Relaxed structures from a DFT study of an O vacancy near the interface of amorphous HfO2 on amorphous In2O3

They can include metastable forms and reference structures, such as a clean host or a free molecule. Learned potentials proposed many of the starting structures, and made any amorphous part.

A reaction's end (H2Hf40In52O157, charge +2), relaxed in HSE06:
251
Lattice="11 0 0 0 11 0 0 0 26.2338" pbc="T T T"
O 10.858 9.508 0.014
Hf 7.71 8.135 0.241
Hf 5.624 5.468 0.328
O 9.513 7.188 0.304
O 5.771 9.462 0.314
O 10.969 4.545 0.392
In 1.802 5.646 0.492
O 3.909 6.409 0.495
O 1.013 0.845 0.588
In 9.796 0.236 0.66
O 7.696 0.892 0.759
O 2.684 3.662 0.982
O 2.72 9.69 1.115
In 4.201 8.274 1.319
In 5.691 0.343 1.421
In 0.724 2.895 1.418
O 3.749 1.28 1.613
O 6.542 7.09 1.593
O 8.632 9.382 1.672
O 9.873 1.971 1.947
In 10.748 8.302 1.871
In 7.9 2.845 2.04
O 1.517 7.163 2.019
O 5.578 4.59 2.108
In 2.085 0.152 2.462
O 6.087 2.009 2.664
In 4.198 3.065 2.684
O 0.94 4.677 2.888
O 0.229 10.099 3.055
O 8.2 4.665 3.159
O 1.302 1.923 3.311
O 4.272 7.522 3.327
In 7.489 9.274 3.343
O 5.623 10.22 3.287
In 6.401 6.002 3.425
In 10.132 5.339 3.574
In 2.383 6.418 3.714
O 10.022 7.423 3.688
In 10.252 1.488 3.993
O 8.224 2.002 4.109
O 3.482 4.513 4.118
O 7.148 7.623 4.429
O 2.667 10.561 4.522
In 6.314 0.967 4.607
In 1.599 3.575 4.612
O 4.322 2.023 4.655
In 4.231 9.06 4.806
O 10.42 3.457 4.895
In 0.779 9.561 5.014
O 7.881 10.458 4.983
O 2.248 8.027 5.193
In 8.125 3.723 5.304
O 6.328 5.069 5.374
O 1.301 5.582 5.484
In 8.911 7.536 5.564
O 10.697 0.444 5.707
O 9.193 5.522 5.663
In 4.764 3.717 5.81
In 3.203 0.87 6.134
O 6.673 2.447 6.232
O 5.092 10.71 6.177
O 1.826 2.552 6.422
O 10.335 8.852 6.431
O 4.599 7.945 6.621
In 8.983 10.517 6.689
In 10.795 4.805 6.786
In 2.606 6.715 6.874
In 5.962 6.354 7.143
O 7.563 7.871 7.14
O 4.123 5.224 7.151
In 0.33 1.565 7.542
O 4.207 2.332 7.464
O 9.833 3.117 7.643
O 1.889 10.897 7.622
In 6.023 1.391 7.907
In 5.672 9.363 7.869
O 1.498 4.988 8.066
O 7.41 10.749 8.139
O 10.131 0.056 8.399
O 9.821 6.001 8.438
O 1.55 7.665 8.374
In 2.903 3.583 8.478
In 0.45 9.372 8.544
O 7.2 5.168 8.56
In 8.176 7.235 9.042
O 4.705 10.926 9.026
O 5.948 7.705 9.125
In 9.052 4.071 9.309
O 1.509 2.118 9.356
In 0.624 6.15 9.515
In 2.706 0.343 9.615
O 6.46 2.254 9.719
O 9.623 8.784 9.652
O 4.077 4.319 9.967
In 8.66 10.784 10.02
In 6.09 4.309 10.104
O 1.484 9.871 10.385
O 10.726 4.485 10.473
O 9.447 1.699 10.657
In 5.522 0.771 10.924
O 6.598 9.945 10.988
In 0.381 2.606 11.132
O 7.96 4.154 11.148
O 7.973 7.207 11.157
In 5.746 7.891 11.216
O 3.564 1.17 11.366
O 0.639 7.015 11.37
O 3.647 7.336 11.428
O 5.833 5.744 11.709
In 9.77 8.16 11.71
In 3.731 5.289 11.78
O 1.98 4.134 11.854
In 2.046 8.556 11.887
O 8.993 10.147 12.097
In 8.364 2.471 12.318
O 6.733 1.209 12.528
In 7.832 5.63 12.643
In 0.339 5.28 12.697
O 0.931 1.431 12.859
O 10.239 3.553 12.937
In 2.938 2.367 13.016
O 4.462 3.769 13.151
O 0.216 8.94 13.163
In 7.129 10.251 13.183
O 9.622 6.636 13.266
O 5.892 8.528 13.301
O 3.129 9.177 13.55
In 10.322 10.789 13.558
O 9.212 1.506 14.015
H 6.56 7.215 13.981
O 7.293 3.699 14.091
H 4.135 6.04 14.304
O 1.59 3.834 14.4
O 0.991 6.394 14.41
O 6.873 6.356 14.39
O 3.628 1.091 14.606
Hf 0.112 2.558 14.644
Hf 5.42 4.261 14.803
O 8.973 9.265 14.844
In 2.208 10.53 14.802
Hf 10.543 7.783 14.891
Hf 4.451 8.266 14.86
O 6.937 0.312 15.13
O 0.434 0.48 15.218
Hf 7.954 2.258 15.534
Hf 2.395 5.427 15.538
O 9.67 3.606 15.657
O 1.09 8.808 15.672
O 3.676 3.922 15.942
O 6.123 8.399 15.927
O 5.913 2.629 16.106
O 3.839 9.821 16.056
Hf 4.944 0.691 16.169
O 9.328 6.487 16.184
O 3.265 7.217 16.197
O 5.888 5.403 16.537
Hf 7.293 6.946 16.492
O 9.117 0.995 16.608
O 0.904 2.413 16.634
Hf 8.201 10.196 16.578
Hf 9.4 4.707 17.281
O 1.682 5.061 17.319
O 10.177 9.813 17.264
O 7.975 3.273 17.448
Hf 2.191 8.559 17.357
O 6.248 10.732 17.45
Hf 0.065 0.722 17.489
O 3.714 1.241 17.628
Hf 2.555 3.079 17.667
O 8.016 8.423 17.715
O 1.666 10.47 17.801
Hf 6.251 4.101 17.992
O 0.633 7.504 18.111
O 7.682 5.692 18.231
O 4.412 3.539 18.519
O 10.6 4.461 18.784
Hf 9.985 8.665 18.922
O 8.375 10.467 18.897
O 1.504 1.657 18.987
O 10.069 1.581 19.093
O 3.193 9.047 19.131
Hf 6.526 9.727 19.138
O 5.864 7.854 19.317
Hf 2.945 0.158 19.378
Hf 1.182 5.841 19.368
O 3.109 6.307 19.531
O 2.122 3.905 19.593
O 4.955 10.737 19.935
O 8.996 7.272 19.963
Hf 0.232 2.939 20.149
O 6.145 4.518 20.056
Hf 7.138 6.446 20.26
O 10.506 9.979 20.31
Hf 8.907 0.641 20.48
Hf 4.106 3.686 20.506
Hf 4.005 7.7 20.47
O 7.192 1.836 20.647
O 0.441 7.488 20.587
O 3.693 1.728 20.765
O 7.137 10.258 21.11
O 0.293 4.938 21.154
O 1.961 10.747 21.205
O 8.438 5.153 21.294
O 9.583 2.507 21.386
O 5.457 6.723 21.479
Hf 5.624 0.802 21.572
Hf 0.85 9.119 21.758
Hf 7.447 3.528 21.871
Hf 9.887 6.559 21.857
O 1.102 2.485 21.981
O 3.195 4.722 21.951
O 2.764 8.093 22.002
O 5.367 2.895 22.149
O 7.782 7.588 22.063
O 9.285 0.144 22.422
O 10 8.537 22.655
Hf 2.468 1.088 22.818
O 4.249 10.966 22.757
Hf 8.025 9.573 22.915
Hf 1.322 4.459 22.989
O 0.706 6.497 23.12
O 6.433 4.842 23.17
Hf 10.219 1.791 23.318
Hf 6.395 6.862 23.389
O 6.763 0.363 23.556
O 8.2 2.827 23.564
Hf 4.422 4.408 23.606
O 6.129 8.885 23.655
O 0.809 0.601 23.809
O 2.997 2.833 23.805
O 1.143 9.049 23.833
O 9.311 6.262 23.932
O 4.494 6.459 23.918
O 10.772 3.66 23.985
Hf 2.582 7.327 23.986
O 2.479 5.229 24.489
Hf 4.994 10.329 24.566
Hf 10.452 7.887 24.703
O 8.559 9.008 24.815
O 3.118 0.465 24.881
O 3.486 8.934 24.932
O 9.349 1.154 25.06
Hf 7.411 1.776 25.125
In 9.404 4.695 25.303
O 6.875 6.582 25.378
O 4.989 3.882 25.485
O 5.465 1.129 25.626
O 1.242 7.33 25.584
Hf 1.746 10.138 25.555
In 3.548 2.263 25.879
O 7.816 3.631 26.223

A reaction's end (H2Hf40In52O157, charge +2), relaxed in HSE06:
251
Lattice="11 0 0 0 11 0 0 0 26.2338" pbc="T T T"
O 10.858 9.503 0.008
Hf 7.705 8.13 0.232
Hf 5.566 5.495 0.31
O 9.504 7.194 0.315
O 5.764 9.481 0.304
O 10.951 4.538 0.373
In 1.77 5.647 0.516
O 3.858 6.436 0.492
O 1.002 0.853 0.585
In 9.794 0.233 0.667
O 7.687 0.884 0.761
O 2.662 3.667 0.986
O 2.71 9.697 1.121
In 4.205 8.293 1.322
In 5.67 0.366 1.406
In 0.698 2.901 1.419
O 3.727 1.291 1.604
O 6.471 7.138 1.574
O 8.62 9.386 1.663
O 9.851 1.978 1.944
In 10.726 8.319 1.872
In 7.882 2.867 2.025
O 1.483 7.175 2.028
O 5.537 4.627 2.094
In 2.06 0.172 2.456
O 6.057 2.042 2.64
In 4.161 3.095 2.667
O 0.892 4.693 2.88
O 0.2 10.126 3.047
O 8.162 4.706 3.144
O 1.274 1.946 3.322
O 4.249 7.538 3.336
In 7.466 9.322 3.329
O 5.589 10.248 3.273
In 6.333 6.061 3.408
In 10.097 5.377 3.579
In 2.346 6.449 3.726
O 10.006 7.458 3.698
In 10.215 1.525 3.998
O 8.19 2.046 4.088
O 3.433 4.55 4.109
O 7.126 7.667 4.407
O 2.629 10.595 4.526
In 6.277 1.012 4.587
O 4.281 2.067 4.634
In 1.548 3.613 4.616
In 4.195 9.1 4.793
O 10.374 3.49 4.909
In 0.739 9.594 5.008
O 7.857 10.513 4.959
O 2.208 8.06 5.189
In 8.072 3.785 5.261
O 6.272 5.138 5.353
O 1.242 5.614 5.493
In 8.876 7.581 5.558
O 10.67 0.489 5.716
O 9.148 5.564 5.663
In 4.72 3.777 5.782
In 3.167 0.916 6.13
O 6.63 2.521 6.187
O 5.051 10.765 6.151
O 1.794 2.611 6.44
O 10.298 8.9 6.425
O 4.561 8.011 6.61
In 8.953 10.562 6.677
In 10.726 4.842 6.817
In 2.546 6.766 6.879
O 4.072 5.283 7.143
In 5.92 6.429 7.115
O 7.535 7.935 7.131
O 4.185 2.392 7.429
In 0.296 1.614 7.559
O 1.86 10.97 7.649
O 9.811 3.155 7.697
In 5.642 9.467 7.832
In 6.013 1.499 7.887
O 1.448 5.055 8.086
O 7.37 10.848 8.074
O 10.083 0.114 8.418
In 2.855 3.633 8.421
O 1.496 7.728 8.379
O 7.15 5.276 8.54
O 9.754 5.999 8.473
In 0.421 9.448 8.571
O 4.677 0.049 9.03
In 8.137 7.278 9.036
O 5.893 7.832 9.094
O 1.478 2.186 9.373
In 9.022 4.004 9.427
In 0.544 6.221 9.515
O 9.597 8.821 9.645
In 2.694 0.446 9.655
O 6.521 2.387 9.669
O 4.064 4.243 9.948
In 8.609 10.896 10.007
In 6.084 4.427 10.084
O 1.454 9.979 10.404
O 10.699 4.551 10.54
O 9.374 1.903 10.627
In 5.528 0.941 10.893
O 6.664 10.152 10.876
In 5.679 8.065 11.139
In 0.39 2.65 11.18
O 7.852 7.374 11.159
O 7.892 4.346 11.27
O 3.548 7.42 11.308
O 3.58 1.338 11.405
O 0.562 7.08 11.374
In 3.624 5.344 11.625
O 5.694 5.89 11.595
In 9.697 8.233 11.715
O 1.926 4.183 11.9
In 1.982 8.633 11.886
O 9.026 10.255 12.063
In 8.355 2.641 12.412
O 6.713 1.363 12.514
In 0.173 5.346 12.653
In 7.537 5.929 12.725
O 0.933 1.421 12.872
O 10.269 3.542 12.992
In 2.96 2.501 13.099
In 7.155 10.414 13.122
H 3.879 7.072 13.166
O 5.873 8.766 13.151
O 0.203 8.937 13.175
O 9.475 6.716 13.276
O 4.271 4.204 13.394
O 3.171 9.19 13.515
In 10.353 10.809 13.555
H 4.156 6.565 13.681
O 9.21 1.496 14.035
O 7.268 3.583 14.199
O 0.865 6.3 14.435
O 1.636 3.72 14.451
O 6.42 6.156 14.524
O 3.683 1.131 14.618
Hf 0.114 2.507 14.684
Hf 4.679 8.341 14.778
O 9.013 9.294 14.785
In 2.276 10.527 14.778
Hf 10.524 7.811 14.917
Hf 5.513 4.266 14.953
O 6.928 0.31 15.126
O 0.484 0.431 15.233
Hf 7.982 2.189 15.619
Hf 2.315 5.34 15.552
O 1.172 8.742 15.637
O 9.69 3.562 15.694
O 3.417 7.091 15.927
O 6.351 8.523 15.854
O 3.669 3.924 16.05
O 3.911 9.781 16.034
O 9.235 6.453 16.147
Hf 4.981 0.681 16.196
O 5.952 2.58 16.264
Hf 7.233 6.864 16.487
Hf 8.175 10.072 16.541
O 9.138 0.877 16.618
O 0.905 2.345 16.683
O 5.831 5.336 16.743
O 10.178 9.674 17.197
Hf 9.412 4.686 17.304
O 1.611 5.033 17.307
Hf 2.287 8.481 17.279
Hf 0.077 0.623 17.488
O 8.049 3.212 17.515
O 6.273 10.714 17.475
O 3.693 1.171 17.631
Hf 2.585 3.011 17.68
O 7.999 8.341 17.734
O 1.679 10.35 17.79
Hf 6.301 3.985 18.099
O 0.707 7.466 18.081
O 7.72 5.626 18.271
O 4.447 3.411 18.579
O 10.602 4.429 18.811
Hf 10.013 8.611 18.911
O 8.42 10.377 18.901
O 1.515 1.563 19.012
O 10.082 1.523 19.081
O 3.253 8.973 19.081
Hf 6.552 9.676 19.142
O 5.876 7.804 19.316
Hf 2.954 0.078 19.378
Hf 1.192 5.804 19.367
O 3.13 6.246 19.507
O 2.129 3.852 19.575
O 4.967 10.687 19.94
O 9.029 7.224 19.971
Hf 0.242 2.883 20.136
O 6.157 4.469 20.12
Hf 7.163 6.411 20.261
O 10.546 9.936 20.287
Hf 8.916 0.597 20.467
Hf 4.106 3.617 20.536
Hf 4.017 7.639 20.463
O 7.196 1.799 20.63
O 0.46 7.445 20.568
O 3.686 1.664 20.795
O 7.151 10.223 21.104
O 0.313 4.899 21.159
O 1.987 10.678 21.209
O 8.448 5.117 21.314
O 9.592 2.463 21.373
O 5.47 6.686 21.487
Hf 5.633 0.753 21.576
Hf 0.864 9.067 21.754
Hf 7.448 3.49 21.87
Hf 9.905 6.516 21.858
O 1.109 2.441 21.974
O 3.202 4.697 21.952
O 2.776 8.036 21.999
O 7.789 7.561 22.055
O 5.371 2.842 22.166
O 9.3 0.102 22.405
O 10.009 8.501 22.648
Hf 2.482 1.049 22.809
O 4.256 10.92 22.758
Hf 8.033 9.539 22.91
Hf 1.33 4.422 22.988
O 0.708 6.467 23.12
O 6.436 4.801 23.183
Hf 10.228 1.75 23.308
Hf 6.414 6.825 23.39
O 6.771 0.325 23.547
O 8.214 2.794 23.559
Hf 4.424 4.381 23.614
O 6.139 8.847 23.666
O 0.818 0.564 23.805
O 2.99 2.808 23.8
O 1.151 9.016 23.83
O 9.306 6.24 23.934
O 4.515 6.428 23.95
O 10.777 3.62 23.975
Hf 2.589 7.296 23.997
O 2.483 5.205 24.484
Hf 5.001 10.302 24.57
Hf 10.451 7.865 24.704
O 8.566 8.989 24.81
O 3.123 0.444 24.878
O 3.485 8.912 24.939
O 9.351 1.111 25.05
Hf 7.416 1.746 25.119
In 9.395 4.65 25.272
O 6.885 6.558 25.387
O 4.962 3.878 25.504
Hf 1.744 10.124 25.547
O 5.46 1.127 25.604
O 1.234 7.308 25.583
In 3.523 2.253 25.876
O 7.823 3.592 26.203
